Relaxed structures: Pm-3m BaSnO3(110) on P21/c As2Se3(010)

2 cells of BaSnO3(110) on 1 of As2Se3(010), with [001] along [100]; the film is strained by +4.7% and +3.7% in the plane and −2.2% along its normal. The learned potential PET-MAD placed the film on the substrate, for up to three pairs of terminations. DFT then relaxed up to 6 Å on each side of the interface, with the rest of the substrate held and the rest of the film rigid, and the same atoms of each slab alone.

The interface (20 As, 14 Ba, 42 O, 30 Se and 14 Sn atoms), relaxed in r2SCAN+rVV10:
120
Lattice="4.3063 0 0 -0.1093 12.1222 0 0 0 57.6" pbc="T T F"
Se 2.314 10.37 6.88
Se 2.379 4.961 7.036
As 3.853 12.05 7.73
As 3.94 3.297 7.872
Se 0.331 7.639 7.929
Se 2.532 1.573 8.869
As 1.745 9.346 8.964
As 1.745 6.024 9.082
Se 0.171 11.004 9.788
Se 0.216 4.325 9.964
Se 4.123 7.921 11.864
Se 4.177 1.185 12.149
As 2.615 6.195 12.712
As 2.608 2.859 12.93
Se 1.805 10.65 12.977
Se 4.013 4.589 13.937
As 0.4 8.92 13.984
As 0.517 0.134 14.202
Se 1.97 7.246 14.765
Se 2.025 1.86 15.049
Se 2.172 10.262 16.855
Se 2.227 4.877 17.14
As 3.68 11.988 17.703
As 3.797 3.203 17.921
Se 0.184 7.533 17.968
Se 2.391 1.472 18.928
As 1.589 9.264 18.974
As 1.582 5.927 19.193
Se 0.02 10.938 19.756
Se 0.074 4.201 20.04
Se 4.123 7.921 21.846
Se 4.177 1.185 22.131
As 2.615 6.195 22.694
As 2.608 2.859 22.912
Se 1.805 10.65 22.959
Se 4.013 4.589 23.919
As 0.4 8.92 23.965
As 0.517 0.134 24.184
Se 1.97 7.246 24.746
Se 2.025 1.86 25.031
Se 1.786 4.69 26.997
Se 1.819 10.339 26.973
As 3.228 11.904 27.735
Se 4.014 7.626 27.834
As 3.363 3.109 28.044
Se 1.869 1.45 28.875
As 1.185 6.012 28.854
As 0.866 8.776 29.675
Se 3.828 4.549 29.984
Se 4.161 10.916 30.11
O -0.023 7.955 31.051
O 4.167 1.652 31.366
Ba 2.028 0.49 32.261
Ba 1.997 6.396 32.446
Sn 4.185 3.232 32.508
Sn 4.054 9.409 32.524
O 2.012 3.47 32.594
O 1.946 9.394 32.557
O 4.157 5.021 33.631
O 4.094 10.999 33.781
O 4.091 7.879 33.871
O 4.178 1.953 34.093
O 2.032 0.274 35.299
Sn 4.184 0.312 35.289
Ba 2.014 3.295 35.324
O 1.975 6.35 35.256
Sn 4.13 6.356 35.278
Ba 1.934 9.444 35.317
O 4.17 1.813 36.713
O 4.143 4.844 36.713
O 4.116 7.875 36.713
O 4.088 10.905 36.713
Ba 2.031 0.298 38.138
O 2.004 3.329 38.138
Sn 4.157 3.329 38.138
Ba 1.976 6.359 38.138
O 1.949 9.39 38.138
Sn 4.102 9.39 38.138
O 4.17 1.813 39.563
O 4.143 4.844 39.563
O 4.116 7.875 39.563
O 4.088 10.905 39.563
O 2.031 0.298 40.988
Sn 4.184 0.298 40.988
Ba 2.004 3.329 40.988
O 1.976 6.359 40.988
Sn 4.129 6.359 40.988
Ba 1.949 9.39 40.988
O 4.17 1.813 42.413
O 4.143 4.844 42.413
O 4.116 7.875 42.413
O 4.088 10.905 42.413
Ba 2.031 0.298 43.838
O 2.004 3.329 43.838
Sn 4.157 3.329 43.838
Ba 1.976 6.359 43.838
O 1.949 9.39 43.838
Sn 4.102 9.39 43.838
O 4.17 1.813 45.263
O 4.143 4.844 45.263
O 4.116 7.875 45.263
O 4.088 10.905 45.263
Ba 2.002 3.338 46.63
Ba 1.948 9.399 46.63
O 2.03 0.285 46.709
Sn 4.182 0.31 46.706
O 1.975 6.346 46.709
Sn 4.127 6.371 46.706
O 4.172 1.966 47.906
O 4.117 8.027 47.906
O 4.142 5.089 48.397
O 4.087 11.15 48.397
Sn 4.158 3.31 49.421
O 2.002 3.505 49.397
Sn 4.103 9.371 49.421
O 1.947 9.566 49.397
Ba 2.014 0.602 49.7
Ba 1.959 6.663 49.7
O 4.16 1.841 50.701
O 4.105 7.902 50.701

The strained slab of Pm-3m BaSnO3(110) alone (14 Ba, 42 O and 14 Sn atoms), relaxed in r2SCAN+rVV10:
70
Lattice="4.3063 0 0 -0.1093 12.1222 0 0 0 33.6" pbc="T T F"
O 4.148 1.835 7.087
O 4.093 7.896 7.087
Ba 2.005 0.579 8.081
Ba 1.95 6.64 8.081
Sn 4.145 3.294 8.363
O 1.99 3.492 8.388
Sn 4.091 9.355 8.363
O 1.935 9.553 8.388
O 4.13 5.06 9.417
O 4.075 11.12 9.417
O 4.157 1.95 9.88
O 4.103 8.012 9.88
O 2.018 0.282 11.084
Sn 4.17 0.301 11.08
Ba 1.992 3.337 11.146
O 1.963 6.343 11.084
Sn 4.116 6.362 11.08
Ba 1.938 9.398 11.146
O 4.158 1.808 12.525
O 4.13 4.839 12.525
O 4.103 7.87 12.525
O 4.076 10.9 12.525
Ba 2.018 0.293 13.95
O 1.991 3.324 13.95
Sn 4.144 3.324 13.95
Ba 1.964 6.354 13.95
O 1.936 9.385 13.95
Sn 4.089 9.385 13.95
O 4.158 1.808 15.375
O 4.13 4.839 15.375
O 4.103 7.87 15.375
O 4.076 10.9 15.375
O 2.018 0.293 16.8
Sn 4.171 0.293 16.8
Ba 1.991 3.324 16.8
O 1.964 6.354 16.8
Sn 4.117 6.354 16.8
Ba 1.936 9.385 16.8
O 4.158 1.808 18.225
O 4.13 4.839 18.225
O 4.103 7.87 18.225
O 4.076 10.9 18.225
Ba 2.018 0.293 19.65
O 1.991 3.324 19.65
Sn 4.144 3.324 19.65
Ba 1.964 6.354 19.65
O 1.936 9.385 19.65
Sn 4.089 9.385 19.65
O 4.158 1.808 21.075
O 4.13 4.839 21.075
O 4.103 7.87 21.075
O 4.076 10.9 21.075
Ba 1.99 3.333 22.442
Ba 1.935 9.394 22.442
O 2.017 0.28 22.52
Sn 4.169 0.305 22.518
O 1.962 6.341 22.52
Sn 4.114 6.366 22.518
O 4.159 1.961 23.718
O 4.104 8.022 23.718
O 4.129 5.084 24.209
O 4.075 11.145 24.209
Sn 4.145 3.305 25.233
O 1.989 3.5 25.209
Sn 4.09 9.366 25.233
O 1.934 9.561 25.209
Ba 2.001 0.597 25.512
Ba 1.947 6.658 25.512
O 4.147 1.836 26.512
O 4.092 7.897 26.512
